Orthorhombic Pd2In3Pb from first principles

This crystal was built from RhIn2 (I4/mcm; itself a constructed crystal) by replacing Rh by Pd, then replacing 25% of the In by Pb in an ordered pattern.

The geometry is from r2SCAN (our DFT code, 500 eV cutoff) under symmetry constraints. Values from PBEsol (our DFT code), the machine-learned potential MACE-MPA-0 and LDA (VASP) follow a separate relaxation.

Computing times, on virtual CPUs of a shared AMD EPYC server
Method | k-points | One run
r2SCAN (our DFT code) | 9×9×9 | 2.3 min on 1 CPU
PBEsol (our DFT code) | 9×9×9 | 80 s on 1 CPU
LDA (VASP) | 9×9×9 | not given
MACE-MPA-0 | n/a | under 1 s on 1 CPU
One run is the wall time to compute the 6-atom cell from scratch, at fixed geometry with those k-points, plus any analysis of its bands, orbitals and charges, which differs between methods.

The density of states is a broadened average over interpolated bands, and can be 20% or more from the value at the Fermi level itself.

The crystal is orthorhombic (Fmm2). Its primitive cell in fractional coordinates:
a, b, c = 5.538, 5.538, 5.476 Å; α, β, γ = 106.02°, 106.02°, 117.02°
Pd 0.2591 0.2591 0.0183
Pd 0.7591 0.7591 0.0183
Pb 0.6518 0.1518 0.8037
In 0.3227 0.8227 0.1454
In 0.1687 0.3385 0.5072
In 0.8385 0.6687 0.5072

At 0 K, PBEsol finds no imaginary vibration at the zone centre. Its r2SCAN energy of mixing from PdIn2 and PdPb2 in the I4/mcm structure is +8 meV/atom.

Property | Method and value
Formation energy (eV/atom) | r2SCAN gives −0.378, PBEsol gives −0.360, MACE-MPA-0 gives −0.343, LDA gives −0.373
Volume per atom (Å³) | r2SCAN gives 21.17, PBEsol gives 20.64, MACE-MPA-0 gives 21.83, LDA gives 20.08
Bulk modulus (GPa) | r2SCAN gives 84, PBEsol gives 90, MACE-MPA-0 gives 65
Density of states within 0.4 eV of E_F (states/eV per atom) | r2SCAN gives 0.40, PBEsol gives 0.42, LDA gives 0.40
Shear modulus (GPa) | r2SCAN gives 27, MACE-MPA-0 gives 22
Debye temperature from elasticity (K) | r2SCAN gives 198, MACE-MPA-0 gives 179

It has no band gap in r2SCAN.